Relaxed structures from a DFT study of the Σ35 (513)[11-2] symmetric tilt grain boundary in fcc Au

They can include metastable forms and reference structures, such as a clean host or a free molecule. Learned potentials proposed many of the starting structures, and made any amorphous part.

One form of the boundary (Au36), relaxed in r2SCAN:
{"group": "P2_1", "cell": {"a": 5.051, "b": 25.758, "c": 5.051, "beta": 99.59}, "sites": [["Au", "2a", 0.0617, 0.7765, 0.9598], ["Au", "2a", 0.0667, 0.8804, 0.1412], ["Au", "2a", 0.0921, 0.9879, 0.312], ["Au", "2a", 0.0978, 0.6718, 0.9007], ["Au", "2a", 0.1195, 0.2135, 0.6193], ["Au", "2a", 0.1212, 0.0967, 0.4852], ["Au", "2a", 0.1372, 0.5672, 0.0659], ["Au", "2a", 0.166, 0.4598, 0.2325], ["Au", "2a", 0.2016, 0.3513, 0.4088], ["Au", "2a", 0.2872, 0.797, 0.496], ["Au", "2a", 0.3182, 0.9055, 0.6825], ["Au", "2a", 0.3487, 0.0135, 0.8525], ["Au", "2a", 0.377, 0.6537, 0.4315], ["Au", "2a", 0.3806, 0.1206, 0.0168], ["Au", "2a", 0.3922, 0.5419, 0.6029], ["Au", "2a", 0.4228, 0.4333, 0.7748], ["Au", "2a", 0.4266, 0.2252, 0.1617], ["Au", "2a", 0.4328, 0.3245, 0.9387]]}

One form of the boundary (Au40), relaxed in r2SCAN:
{"group": "P2_1", "cell": {"a": 5.051, "b": 28.538, "c": 5.051, "beta": 99.59}, "sites": [["Au", "2a", 0.034, 0.7929, 0.9534], ["Au", "2a", 0.0628, 0.8912, 0.1385], ["Au", "2a", 0.0936, 0.9887, 0.3081], ["Au", "2a", 0.1206, 0.664, 0.8939], ["Au", "2a", 0.1215, 0.0855, 0.474], ["Au", "2a", 0.1335, 0.5629, 0.063], ["Au", "2a", 0.1599, 0.18, 0.6357], ["Au", "2a", 0.1641, 0.4652, 0.2333], ["Au", "2a", 0.1885, 0.3683, 0.4025], ["Au", "2a", 0.1944, 0.2746, 0.5832], ["Au", "2a", 0.311, 0.8184, 0.5175], ["Au", "2a", 0.3165, 0.7283, 0.3022], ["Au", "2a", 0.322, 0.9162, 0.6813], ["Au", "2a", 0.3513, 0.014, 0.8524], ["Au", "2a", 0.3608, 0.6339, 0.4443], ["Au", "2a", 0.3743, 0.2186, 0.1554], ["Au", "2a", 0.3785, 0.1126, 0.0242], ["Au", "2a", 0.3929, 0.5376, 0.608], ["Au", "2a", 0.4208, 0.4404, 0.7765], ["Au", "2a", 0.4566, 0.3422, 0.9521]]}

One form of the boundary (Au40), relaxed in r2SCAN:
{"group": "P2_1", "cell": {"a": 5.051, "b": 28.536, "c": 5.051, "beta": 99.59}, "sites": [["Au", "2a", 0.043, 0.5636, 0.0487], ["Au", "2a", 0.0788, 0.4655, 0.2241], ["Au", "2a", 0.1065, 0.3682, 0.3922], ["Au", "2a", 0.1222, 0.7932, 0.9759], ["Au", "2a", 0.1259, 0.6874, 0.8446], ["Au", "2a", 0.1386, 0.2719, 0.5556], ["Au", "2a", 0.1493, 0.8919, 0.1473], ["Au", "2a", 0.1785, 0.9896, 0.318], ["Au", "2a", 0.1832, 0.1775, 0.6981], ["Au", "2a", 0.1892, 0.0875, 0.4816], ["Au", "2a", 0.3056, 0.6313, 0.4176], ["Au", "2a", 0.311, 0.5375, 0.5982], ["Au", "2a", 0.3353, 0.4406, 0.7672], ["Au", "2a", 0.3407, 0.7258, 0.3646], ["Au", "2a", 0.3659, 0.3429, 0.9371], ["Au", "2a", 0.379, 0.8204, 0.526], ["Au", "2a", 0.379, 0.2419, 0.106], ["Au", "2a", 0.407, 0.9172, 0.6914], ["Au", "2a", 0.4377, 0.0146, 0.8608], ["Au", "2a", 0.4665, 0.1129, 0.0459]]}

One form of the boundary (Au36), relaxed in r2SCAN:
{"group": "P2_1", "cell": {"a": 5.051, "b": 25.759, "c": 5.051, "beta": 99.59}, "sites": [["Au", "2a", 0.0616, 0.6728, 0.4598], ["Au", "2a", 0.0665, 0.5689, 0.6414], ["Au", "2a", 0.0919, 0.4614, 0.8122], ["Au", "2a", 0.098, 0.7775, 0.4006], ["Au", "2a", 0.1193, 0.2358, 0.1195], ["Au", "2a", 0.1209, 0.3526, 0.9854], ["Au", "2a", 0.1374, 0.8821, 0.5657], ["Au", "2a", 0.1662, 0.9895, 0.7323], ["Au", "2a", 0.2019, 0.0979, 0.9086], ["Au", "2a", 0.2869, 0.6523, 0.9961], ["Au", "2a", 0.318, 0.5438, 0.1827], ["Au", "2a", 0.3485, 0.4358, 0.3527], ["Au", "2a", 0.3772, 0.7956, 0.9315], ["Au", "2a", 0.3805, 0.3287, 0.5169], ["Au", "2a", 0.3925, 0.9074, 0.1027], ["Au", "2a", 0.423, 0.016, 0.2747], ["Au", "2a", 0.4266, 0.2241, 0.6618], ["Au", "2a", 0.4329, 0.1248, 0.4385]]}

One form of the boundary (Au36), relaxed in r2SCAN:
{"group": "P2_1", "cell": {"a": 5.051, "b": 25.758, "c": 5.051, "beta": 99.59}, "sites": [["Au", "2a", 0.0673, 0.8802, 0.5611], ["Au", "2a", 0.0735, 0.7808, 0.3382], ["Au", "2a", 0.0772, 0.9889, 0.7252], ["Au", "2a", 0.1077, 0.0975, 0.8973], ["Au", "2a", 0.1194, 0.6762, 0.4831], ["Au", "2a", 0.123, 0.2094, 0.0687], ["Au", "2a", 0.1513, 0.5692, 0.6473], ["Au", "2a", 0.1818, 0.4612, 0.8175], ["Au", "2a", 0.2126, 0.3527, 0.004], ["Au", "2a", 0.2985, 0.907, 0.0911], ["Au", "2a", 0.334, 0.0155, 0.2676], ["Au", "2a", 0.3628, 0.1229, 0.4343], ["Au", "2a", 0.3788, 0.6524, 0.0146], ["Au", "2a", 0.3805, 0.7692, 0.8805], ["Au", "2a", 0.4022, 0.2275, 0.5996], ["Au", "2a", 0.4079, 0.5436, 0.1879], ["Au", "2a", 0.4332, 0.436, 0.3588], ["Au", "2a", 0.4382, 0.3321, 0.5403]]}

One form of the boundary (Au36), relaxed in r2SCAN:
{"group": "P2_1", "cell": {"a": 5.051, "b": 25.759, "c": 5.051, "beta": 99.59}, "sites": [["Au", "2a", 0.0616, 0.8034, 0.9598], ["Au", "2a", 0.0666, 0.9073, 0.1413], ["Au", "2a", 0.092, 0.0148, 0.3121], ["Au", "2a", 0.0979, 0.6987, 0.9007], ["Au", "2a", 0.1193, 0.2404, 0.6194], ["Au", "2a", 0.121, 0.1236, 0.4853], ["Au", "2a", 0.1373, 0.5941, 0.0658], ["Au", "2a", 0.1661, 0.4867, 0.2324], ["Au", "2a", 0.2018, 0.3782, 0.4087], ["Au", "2a", 0.287, 0.8239, 0.4961], ["Au", "2a", 0.318, 0.9324, 0.6826], ["Au", "2a", 0.3486, 0.0404, 0.8526], ["Au", "2a", 0.3771, 0.6806, 0.4315], ["Au", "2a", 0.3805, 0.1475, 0.0168], ["Au", "2a", 0.3924, 0.5688, 0.6028], ["Au", "2a", 0.4229, 0.4602, 0.7748], ["Au", "2a", 0.4266, 0.2521, 0.1618], ["Au", "2a", 0.4329, 0.3514, 0.9386]]}

One form of the boundary (Au74), relaxed in r2SCAN:
74
Lattice="5.8933 -4.9808 0 4.2095 4.9808 0 0 0 26.4864" pbc="T T T"
Au 3.781 -1.925 0.189
Au 2.932 3.051 0.2
Au 6.322 -3.202 0.815
Au 5.481 1.775 0.83
Au 2.908 0.504 1.599
Au 7.977 0.48 1.568
Au 5.479 -0.784 2.221
Au 4.589 4.157 2.26
Au 2.969 -2.017 3.017
Au 8.034 -2.035 3.098
Au 5.43 -3.271 3.501
Au 4.685 1.581 3.566
Au 1.941 0.307 4.31
Au 7.118 0.366 4.345
Au 6.464 -2.035 5.744
Au 4.332 -0.357 5.744
Au 9.579 0.133 5.744
Au 3.29 2.445 5.744
Au 6.259 2.788 5.744
Au 7.118 0.366 7.143
Au 1.941 0.307 7.178
Au 4.685 1.581 7.922
Au 5.43 -3.271 7.987
Au 8.034 -2.035 8.39
Au 2.969 -2.017 8.471
Au 4.589 4.157 9.228
Au 5.479 -0.784 9.266
Au 2.908 0.504 9.888
Au 7.977 0.48 9.92
Au 6.322 -3.202 10.672
Au 5.481 1.775 10.657
Au 3.781 -1.925 11.298
Au 2.932 3.051 11.287
Au 1.27 -0.637 12.019
Au 6.329 -0.636 12.054
Au 3.774 0.636 12.676
Au 8.833 0.637 12.712
Au 7.17 -3.051 13.443
Au 6.322 1.925 13.433
Au 4.622 -1.775 14.073
Au 3.781 3.202 14.059
Au 2.125 -0.48 14.811
Au 7.195 -0.504 14.843
Au 5.514 -4.157 15.503
Au 4.624 0.784 15.464
Au 2.069 2.035 16.341
Au 7.134 2.017 16.26
Au 4.672 3.271 16.744
Au 5.418 -1.581 16.809
Au 2.985 -0.366 17.588
Au 8.162 -0.307 17.553
Au 3.843 -2.788 18.987
Au 6.813 -2.445 18.987
Au 0.523 -0.133 18.987
Au 5.771 0.357 18.987
Au 3.639 2.035 18.987
Au 2.985 -0.366 20.386
Au 8.162 -0.307 20.421
Au 5.418 -1.581 21.165
Au 4.672 3.271 21.23
Au 2.069 2.035 21.633
Au 7.134 2.017 21.714
Au 5.514 -4.157 22.471
Au 4.624 0.784 22.51
Au 7.195 -0.504 23.131
Au 2.125 -0.48 23.163
Au 4.622 -1.775 23.9
Au 3.781 3.202 23.915
Au 7.17 -3.051 24.531
Au 6.322 1.925 24.541
Au 3.774 0.636 25.297
Au 8.833 0.637 25.262
Au 6.329 -0.636 25.919
Au 1.27 -0.637 25.955

The cleaved cell (Au40), relaxed in r2SCAN:
40
Lattice="5.0514 0 0 -0.8419 4.9808 0 0 0 41.5376" pbc="T T F"
Au 1.401 4.045 7.21
Au 4.768 0.199 7.71
Au 2.245 1.59 8.211
Au -0.299 2.701 8.978
Au 2.333 3.992 9.836
Au 0.677 0.318 10.462
Au 3.191 1.571 11.149
Au 0.643 2.865 11.845
Au 3.189 4.143 12.57
Au 1.508 0.455 13.254
Au 4.034 1.737 13.964
Au 1.495 3.009 14.645
Au 4.035 4.305 15.357
Au 2.335 0.589 16.023
Au -0.152 1.876 16.793
Au 2.326 3.167 17.411
Au -0.144 4.368 18.252
Au 3.14 0.777 18.733
Au 0.546 1.846 19.8
Au 3.034 3.395 20.108
Au 2.828 0.971 21.437
Au -0.54 4.824 21.969
Au 1.893 3.431 22.67
Au 4.459 2.285 23.383
Au 1.91 0.948 24.115
Au 3.589 4.68 24.771
Au 1.068 3.393 25.484
Au 3.585 2.11 26.198
Au 1.054 0.834 26.892
Au 2.748 4.527 27.577
Au 0.224 3.254 28.274
Au 2.749 1.958 28.976
Au 0.205 0.677 29.692
Au 1.912 4.364 30.387
Au 4.454 3.111 31.075
Au 1.897 1.804 31.703
Au 4.317 0.513 32.559
Au 0.97 4.382 33.329
Au 3.493 2.988 33.826
Au 0.969 1.853 34.327
